Relaxed structures from a DFT study of self-trapped holes (a peroxide at charge +2) in amorphous In-Zn oxide (In:Zn = 1:3)

They can include metastable forms and reference structures, such as a clean host or a free molecule. Learned potentials proposed many of the starting structures, and made any amorphous part.

A periodic cell (In18O81Zn54, charge +2), relaxed in r2SCAN:
153
Lattice="12.4215 0 0 0 12.4215 0 0 0 12.4215" pbc="T T T"
O 5.886 5.342 0.08
Zn 7.391 4.128 0.175
O 10.435 6.595 0.222
O 3.306 7.194 0.214
Zn 4.849 11.185 0.201
Zn 1.374 6.979 0.258
O 6.045 0.384 0.561
Zn 10.51 4.589 0.558
O 1.573 4.759 0.587
In 3.802 4.988 0.62
O 1.022 10.145 0.614
O 10.93 12.078 0.608
Zn 0.871 2.763 0.675
O 5.467 9.322 0.842
O 12.08 0.547 0.965
In 4.191 1.454 0.987
O 8.376 10.781 1.437
O 7.762 7.126 1.531
In 1.746 12.003 1.452
O 2.131 1.654 1.611
O 4.686 3.35 1.641
O 8.79 4.278 1.612
O 11.708 3.451 1.668
Zn 11.015 7.582 1.711
O 8.9 1.236 1.946
O 0.504 7.092 1.928
O 3.85 11.828 1.913
Zn 6.265 5.973 2.009
In 4.116 8.189 2.035
Zn 7.287 0.011 2.054
In 7.243 9.086 2.075
Zn 10.155 11.057 2.287
Zn 0.69 9.261 2.412
Zn 11.325 1.599 2.509
O 4.401 6.146 2.472
O 11.111 9.374 2.478
In 0.516 5.063 2.55
Zn 8.84 5.896 2.791
Zn 8.519 2.879 2.965
O 2.46 8.679 3.165
O 10.469 6.618 3.347
O 1.173 11.154 3.309
Zn 5.073 3.018 3.427
Zn 2.126 2.325 3.516
O 2.263 4.316 3.462
O 5.701 8.624 3.566
O 10.755 12.341 3.586
Zn 4.507 12.312 3.669
O 8.322 8.961 3.827
O 6.497 11.999 3.791
O 0.313 1.756 3.927
O 7.186 5.755 3.853
O 6.896 2.517 3.995
O 3.834 1.618 4.108
Zn 3.782 5.491 4.161
Zn 2.648 10.34 4.238
In 10.236 8.607 4.39
Zn 0.157 12.303 4.495
O 12.272 4.726 4.567
Zn 9.453 0.622 4.676
O 9.647 2.643 4.651
Zn 6.057 10.245 4.708
Zn 1.723 7.78 4.798
Zn 11.62 2.947 4.943
Zn 6.745 4.279 4.992
In 7.207 7.572 5.022
O 4.804 4.152 5.056
O 12.232 8.081 5.051
O 4.255 10.978 5.084
Zn 6.644 0.966 5.237
Zn 11.261 6.242 5.207
Zn 1.643 4.529 5.378
O 2.639 6.314 5.656
O 9.283 7.02 5.819
Zn 3.974 2.555 5.915
O 2.068 9.389 5.955
O 10.358 9.977 5.981
O 8.33 0.366 6.152
O 7.113 9.54 6.219
O 2.166 2.986 6.29
O 0.326 11.834 6.346
In 0.001 9.751 6.392
O 5.767 6.885 6.563
O 5.392 1.47 6.746
O 11.262 2.477 6.844
In 9.197 2.899 6.778
O 7.35 3.884 6.772
Zn 3.548 10.373 6.77
In 8.739 10.81 6.947
Zn 3.826 7.327 6.99
O 11.827 5.954 7.102
Zn 11.615 0.621 7.358
Zn 6.602 5.488 7.676
Zn 1.212 5.981 7.721
In 9.739 6.541 7.788
Zn 11.687 4.099 7.912
O 4.527 9.06 7.851
In 6.504 8.478 8.022
Zn 1.716 2.509 8.068
Zn 4.384 0.591 8.296
In 6.53 2.462 8.255
O 9.807 4.466 8.271
O 3.209 11.504 8.345
O 10.256 11.834 8.258
O 7.755 6.869 8.54
O 2.524 7.069 8.488
O 0.312 9.775 8.466
Zn 1.281 11.656 8.528
O 0.59 1.053 8.67
O 8.56 2.143 8.678
O 0.981 4.268 8.735
O 7.885 10.011 8.815
O 3.393 2.124 9.007
O 5.891 4.293 9.156
O 6.064 0.712 9.41
O 10.509 7.608 9.372
Zn 1.089 8.292 9.393
Zn 9.321 0.548 9.484
Zn 4.038 10.071 9.477
Zn 11.259 10.631 9.452
Zn 9.065 8.734 9.887
Zn 6.882 11.395 9.868
Zn 4.248 3.613 10.004
O 5.475 7.398 10.124
In 9.4 3.625 10.198
O 2.62 9.102 10.396
Zn 12.322 1.121 10.536
Zn 6.507 5.771 10.493
In 3.434 7.08 10.472
O 0.313 11.565 10.563
O 10.459 1.698 10.726
Zn 2.85 1.355 10.76
In 1.044 4.537 10.819
O 3.216 4.996 10.843
Zn 11.176 6.558 10.821
O 0.764 6.826 10.805
O 5.408 10.508 10.76
O 10.393 9.899 11.034
O 8.362 12.103 11.017
O 11.224 4.531 11.069
O 8.302 5.27 11.094
O 1.208 2.415 11.224
Zn 6.28 1.424 11.281
Zn 1.953 10.635 11.291
Zn 6.001 8.727 11.448
O 4.5 2.283 11.479
O 7.95 8.653 11.505
O 7.892 2.558 11.574
O 2.981 12.172 11.874
Zn 8.749 10.419 11.975
Zn 11.814 10.523 12.113
Zn 8.552 6.905 12.189
In 9.256 1.099 12.354

A periodic cell (In18O81Zn54, charge +2), relaxed in HSE06:
153
Lattice="12.4215 0 0 0 12.4215 0 0 0 12.4215" pbc="T T T"
O 5.886 5.295 0.108
Zn 7.427 4.12 0.183
O 10.436 6.603 0.226
O 3.307 7.181 0.22
Zn 4.848 11.182 0.194
Zn 1.381 6.949 0.267
O 6.03 0.383 0.554
Zn 10.521 4.597 0.562
O 1.582 4.752 0.586
In 3.803 4.981 0.626
O 1.01 10.164 0.609
O 10.933 12.099 0.617
Zn 0.883 2.768 0.672
O 5.458 9.315 0.848
O 12.064 0.53 0.969
In 4.181 1.445 0.98
O 8.37 10.76 1.439
In 1.756 11.998 1.446
O 7.747 7.123 1.52
O 2.122 1.637 1.605
O 8.803 4.28 1.624
O 4.627 3.332 1.654
O 11.724 3.461 1.674
Zn 11.027 7.572 1.732
O 8.872 1.233 1.917
O 0.504 7.062 1.934
O 3.846 11.845 1.91
Zn 6.262 5.97 2.02
In 4.114 8.185 2.034
Zn 7.277 12.42 2.042
In 7.239 9.072 2.072
Zn 10.152 11.058 2.29
Zn 0.688 9.283 2.406
Zn 11.361 1.594 2.511
O 4.398 6.151 2.463
O 11.112 9.375 2.491
In 0.523 5.051 2.555
Zn 8.834 5.911 2.787
Zn 8.522 2.865 2.963
O 2.459 8.676 3.152
O 1.183 11.167 3.298
Zn 5.076 2.998 3.428
O 10.457 6.632 3.361
Zn 2.134 2.323 3.503
O 2.257 4.315 3.459
O 5.708 8.618 3.552
O 10.745 12.354 3.584
Zn 4.499 12.307 3.672
O 8.328 8.925 3.81
O 6.487 12.003 3.786
O 0.317 1.763 3.942
O 7.189 5.759 3.861
O 6.901 2.522 3.999
O 3.831 1.613 4.119
Zn 3.781 5.492 4.151
Zn 2.641 10.329 4.237
In 10.234 8.604 4.394
Zn 0.154 12.302 4.484
O 12.272 4.734 4.565
Zn 9.455 0.646 4.683
O 9.644 2.655 4.669
Zn 6.055 10.241 4.69
Zn 1.719 7.793 4.807
Zn 11.622 2.956 4.953
O 4.805 4.153 5.037
Zn 6.738 4.279 4.999
In 7.22 7.568 5.015
O 12.226 8.092 5.062
O 4.252 10.962 5.075
Zn 6.647 0.964 5.24
Zn 11.27 6.251 5.215
Zn 1.647 4.541 5.368
O 2.65 6.325 5.644
O 9.295 7.019 5.831
Zn 3.973 2.569 5.91
O 2.051 9.408 5.952
O 10.351 9.966 5.982
O 8.322 0.329 6.139
O 7.13 9.536 6.191
O 2.176 3.021 6.312
O 0.301 11.83 6.338
In 12.41 9.756 6.393
O 5.791 6.881 6.558
O 5.399 1.491 6.754
In 9.205 2.946 6.787
O 7.359 3.902 6.779
Zn 3.554 10.357 6.764
O 11.249 2.491 6.852
In 8.744 10.809 6.936
Zn 3.846 7.298 6.997
O 11.838 5.954 7.114
Zn 11.606 0.626 7.361
Zn 6.629 5.505 7.711
Zn 1.216 5.969 7.762
In 9.75 6.554 7.791
O 4.547 9.046 7.843
Zn 11.684 4.111 7.92
In 6.524 8.496 7.974
Zn 1.722 2.516 8.078
In 6.54 2.469 8.248
Zn 4.395 0.596 8.3
O 9.803 4.487 8.285
O 3.224 11.498 8.335
O 10.246 11.841 8.258
O 7.771 6.918 8.522
O 2.535 7.064 8.499
O 0.313 9.776 8.454
Zn 1.291 11.659 8.49
O 0.591 1.049 8.658
O 8.562 2.164 8.663
O 0.971 4.264 8.76
O 7.88 10.023 8.786
O 3.39 2.113 9.016
O 5.889 4.28 9.158
O 6.08 0.726 9.403
O 10.502 7.602 9.376
Zn 1.113 8.305 9.389
Zn 11.262 10.636 9.443
Zn 9.311 0.564 9.478
Zn 4.042 10.055 9.467
Zn 9.047 8.73 9.875
Zn 6.882 11.394 9.867
Zn 4.24 3.604 10.007
In 9.396 3.634 10.201
O 5.454 7.363 10.163
O 2.628 9.1 10.403
Zn 12.316 1.128 10.516
Zn 6.458 5.729 10.55
In 3.426 7.071 10.487
O 0.313 11.569 10.552
O 10.449 1.707 10.726
O 5.412 10.499 10.749
Zn 2.841 1.356 10.771
In 1.044 4.536 10.83
Zn 11.185 6.561 10.827
O 0.772 6.813 10.807
O 3.215 4.993 10.852
O 10.39 9.905 11.022
O 8.364 12.104 11.016
O 11.219 4.528 11.071
O 8.291 5.267 11.092
O 1.198 2.419 11.22
Zn 6.274 1.428 11.281
Zn 1.942 10.635 11.29
Zn 5.999 8.723 11.444
O 4.492 2.277 11.486
O 7.948 8.651 11.498
O 7.9 2.556 11.562
O 2.981 12.163 11.876
Zn 8.75 10.412 11.971
Zn 11.805 10.559 12.097
Zn 8.558 6.907 12.187
In 9.248 1.097 12.341

A periodic cell (In18O81Zn54, charge +1, net moment 1 μB), relaxed in r2SCAN:
153
Lattice="12.4215 0 0 0 12.4215 0 0 0 12.4215" pbc="T T T"
O 5.867 5.367 0.039
Zn 7.356 4.138 0.148
O 3.275 7.178 0.212
Zn 4.827 11.181 0.202
O 10.422 6.589 0.261
Zn 1.349 6.953 0.275
O 6.052 0.362 0.555
Zn 10.502 4.577 0.588
O 1.593 4.714 0.59
In 3.802 4.973 0.607
O 1 10.201 0.619
O 10.482 11.854 0.552
Zn 0.851 2.654 0.671
O 5.409 9.303 0.841
O 12.377 0.755 0.854
In 4.281 1.49 1.008
In 1.775 12.075 1.447
O 7.722 7.098 1.532
O 8.249 10.722 1.503
O 2.272 1.743 1.636
O 8.757 4.284 1.604
O 4.812 3.393 1.65
O 11.706 3.443 1.677
Zn 11.028 7.554 1.763
O 3.865 11.847 1.929
O 8.818 1.232 1.994
Zn 6.234 5.928 1.99
O 0.499 7.034 1.954
In 4.068 8.175 2.03
In 7.178 9.04 2.092
Zn 7.261 12.397 2.079
Zn 10.093 11.009 2.288
Zn 11.413 1.445 2.411
Zn 0.655 9.344 2.396
In 0.538 5.001 2.543
O 4.375 6.14 2.471
O 11.095 9.347 2.539
Zn 8.808 5.895 2.79
Zn 8.483 2.891 2.953
O 2.407 8.692 3.142
O 1.186 11.195 3.304
O 10.425 6.606 3.392
Zn 2.127 2.318 3.55
Zn 5.046 3.03 3.46
O 2.281 4.302 3.493
O 5.644 8.614 3.586
O 10.757 12.312 3.567
Zn 4.489 12.318 3.693
O 8.282 8.908 3.843
O 6.471 11.989 3.829
O 0.312 1.737 3.917
O 7.151 5.74 3.853
O 6.873 2.504 4.011
O 3.834 1.625 4.156
Zn 3.787 5.499 4.178
Zn 2.634 10.334 4.235
In 10.196 8.582 4.428
Zn 0.14 12.29 4.513
Zn 9.418 0.658 4.582
O 9.611 2.667 4.645
O 12.273 4.711 4.569
Zn 6.028 10.232 4.726
Zn 1.675 7.771 4.76
Zn 11.576 2.934 4.879
Zn 6.759 4.254 4.989
In 7.166 7.551 5.035
O 4.807 4.166 5.094
O 12.199 8.053 5.091
O 4.226 10.976 5.099
Zn 11.242 6.212 5.22
Zn 6.633 0.961 5.254
Zn 1.633 4.54 5.399
O 2.625 6.333 5.631
O 9.225 7.002 5.862
O 2.053 9.368 5.945
Zn 3.975 2.571 5.955
O 10.34 9.966 5.999
O 8.354 0.379 6.123
O 7.087 9.54 6.238
O 2.171 3.01 6.327
In 12.409 9.732 6.407
O 0.316 11.814 6.357
O 5.718 6.888 6.555
O 5.385 1.459 6.762
O 11.254 2.457 6.805
In 9.181 2.835 6.781
O 7.343 3.848 6.772
Zn 3.512 10.369 6.777
In 8.722 10.816 6.949
Zn 3.766 7.354 6.976
O 11.788 5.926 7.112
Zn 11.604 0.614 7.36
Zn 6.516 5.444 7.609
Zn 1.153 5.991 7.772
In 9.673 6.486 7.82
Zn 11.674 4.059 7.89
O 4.503 9.056 7.851
In 6.483 8.454 8.042
Zn 1.714 2.517 8.101
Zn 4.377 0.575 8.307
In 6.524 2.442 8.274
O 9.796 4.415 8.283
O 10.244 11.83 8.261
O 3.191 11.498 8.353
O 2.496 7.062 8.499
O 0.312 9.754 8.473
O 7.666 6.776 8.554
Zn 1.269 11.673 8.559
O 0.565 1.071 8.671
O 8.548 2.107 8.689
O 0.946 4.266 8.754
O 7.88 9.976 8.813
O 3.401 2.119 9.018
O 5.877 4.284 9.14
O 6.055 0.682 9.407
O 10.444 7.551 9.392
Zn 1.068 8.285 9.435
Zn 11.267 10.628 9.445
Zn 9.315 0.523 9.519
Zn 4.023 10.063 9.484
Zn 9.1 8.792 9.937
Zn 6.886 11.355 9.886
Zn 4.257 3.614 10.018
O 5.478 7.434 10.12
In 9.408 3.598 10.22
Zn 6.584 5.823 10.388
O 2.611 9.091 10.41
In 3.446 7.079 10.478
O 0.342 11.582 10.533
Zn 12.331 1.138 10.568
O 10.459 1.69 10.735
Zn 2.889 1.347 10.784
In 1.035 4.528 10.842
O 3.208 4.999 10.83
O 0.734 6.816 10.824
O 5.392 10.495 10.759
Zn 11.146 6.543 10.851
O 10.445 9.872 11.004
O 8.314 12.106 11.014
O 11.22 4.519 11.098
O 8.317 5.271 11.097
O 1.255 2.422 11.201
Zn 6.324 1.378 11.272
Zn 1.946 10.617 11.322
O 4.546 2.286 11.483
Zn 6.036 8.744 11.465
O 7.907 2.552 11.592
O 7.981 8.696 11.557
O 3.005 12.153 11.871
Zn 8.881 10.488 12.063
Zn 11.8 10.756 12.139
Zn 8.549 6.92 12.201
In 9.268 1.084 12.396

A periodic cell (In18O81Zn54, charge +1, net moment 1 μB), relaxed in HSE06:
153
Lattice="12.4215 0 0 0 12.4215 0 0 0 12.4215" pbc="T T T"
O 5.87 5.321 0.065
Zn 7.397 4.126 0.168
O 3.284 7.171 0.219
Zn 4.832 11.179 0.197
O 10.426 6.599 0.263
Zn 1.362 6.924 0.285
O 6.039 0.367 0.553
Zn 10.509 4.589 0.59
O 1.603 4.721 0.588
In 3.803 4.97 0.616
O 0.987 10.209 0.615
O 10.528 11.92 0.575
Zn 0.853 2.668 0.667
O 5.408 9.299 0.847
O 12.369 0.712 0.878
In 4.263 1.48 1.002
In 1.789 12.054 1.442
O 7.71 7.104 1.524
O 8.258 10.713 1.495
O 2.249 1.713 1.617
O 8.769 4.29 1.626
O 4.751 3.373 1.66
O 11.715 3.449 1.675
Zn 11.042 7.549 1.778
O 3.865 11.859 1.925
O 8.803 1.244 1.962
Zn 6.235 5.934 2.006
O 0.499 7.005 1.958
In 4.074 8.175 2.03
In 7.183 9.039 2.091
Zn 7.261 12.393 2.068
Zn 10.101 11.019 2.278
Zn 11.408 1.446 2.42
Zn 0.657 9.363 2.396
In 0.537 4.991 2.545
O 4.375 6.147 2.463
O 11.098 9.353 2.546
Zn 8.803 5.916 2.791
Zn 8.49 2.878 2.963
O 2.413 8.687 3.134
O 1.2 11.201 3.296
O 10.418 6.623 3.4
Zn 2.127 2.31 3.525
Zn 5.051 3.006 3.461
O 2.269 4.298 3.484
O 5.657 8.612 3.571
O 10.739 12.322 3.576
Zn 4.486 12.311 3.696
O 8.292 8.881 3.83
O 6.464 11.994 3.821
O 0.306 1.744 3.919
O 7.156 5.748 3.864
O 6.878 2.513 4.022
O 3.825 1.616 4.158
Zn 3.779 5.497 4.164
Zn 2.63 10.322 4.237
In 10.2 8.585 4.426
Zn 0.137 12.291 4.494
Zn 9.425 0.663 4.624
O 12.268 4.717 4.564
O 9.609 2.666 4.674
Zn 6.031 10.23 4.712
Zn 1.677 7.784 4.775
Zn 11.582 2.939 4.896
Zn 6.741 4.262 5.002
In 7.184 7.549 5.034
O 4.799 4.165 5.07
O 12.197 8.069 5.096
O 4.228 10.96 5.093
Zn 11.253 6.225 5.226
Zn 6.636 0.958 5.258
Zn 1.633 4.543 5.383
O 2.633 6.337 5.626
Zn 3.967 2.58 5.942
O 9.247 6.999 5.868
O 2.036 9.388 5.945
O 10.333 9.946 6.008
O 8.332 0.327 6.123
O 7.102 9.527 6.217
O 2.175 3.038 6.344
O 0.286 11.813 6.341
In 12.397 9.741 6.407
O 5.748 6.878 6.557
O 5.387 1.482 6.768
O 11.243 2.476 6.822
In 9.193 2.904 6.794
O 7.35 3.874 6.782
Zn 3.521 10.35 6.775
In 8.727 10.806 6.944
Zn 3.798 7.315 6.988
O 11.808 5.932 7.122
Zn 11.596 0.619 7.36
Zn 6.564 5.468 7.668
Zn 1.171 5.973 7.8
In 9.695 6.514 7.822
O 4.526 9.04 7.847
Zn 11.673 4.079 7.903
In 6.504 8.467 8.006
Zn 1.719 2.522 8.109
Zn 4.385 0.584 8.311
In 6.533 2.452 8.264
O 9.795 4.448 8.299
O 3.206 11.492 8.344
O 10.237 11.837 8.261
O 7.699 6.837 8.541
O 2.512 7.057 8.509
O 0.311 9.757 8.462
Zn 1.28 11.67 8.54
O 0.571 1.062 8.655
O 8.55 2.136 8.669
O 0.943 4.261 8.778
O 7.875 9.991 8.79
O 3.393 2.107 9.03
O 5.879 4.269 9.152
O 6.069 0.702 9.4
O 10.453 7.558 9.397
Zn 1.09 8.294 9.425
Zn 11.269 10.634 9.441
Zn 9.306 0.545 9.505
Zn 4.029 10.048 9.476
Zn 9.089 8.788 9.929
Zn 6.883 11.363 9.879
Zn 4.248 3.601 10.023
In 9.404 3.612 10.222
O 5.458 7.396 10.155
O 2.619 9.088 10.413
Zn 12.321 1.146 10.538
Zn 6.513 5.771 10.482
In 3.434 7.072 10.493
O 0.342 11.586 10.523
O 10.448 1.704 10.726
O 5.399 10.488 10.749
Zn 2.873 1.346 10.799
O 3.211 4.995 10.841
O 0.749 6.804 10.824
In 1.039 4.527 10.852
Zn 11.162 6.548 10.856
O 10.43 9.894 11
O 8.316 12.111 11.008
O 11.217 4.519 11.099
O 8.305 5.268 11.1
O 1.236 2.424 11.2
Zn 6.316 1.389 11.275
Zn 1.93 10.611 11.322
O 4.531 2.275 11.491
Zn 6.029 8.737 11.46
O 7.973 8.685 11.543
O 7.916 2.55 11.58
O 3.003 12.138 11.872
Zn 8.85 10.478 12.043
Zn 11.784 10.777 12.127
Zn 8.556 6.922 12.201
In 9.261 1.078 12.377
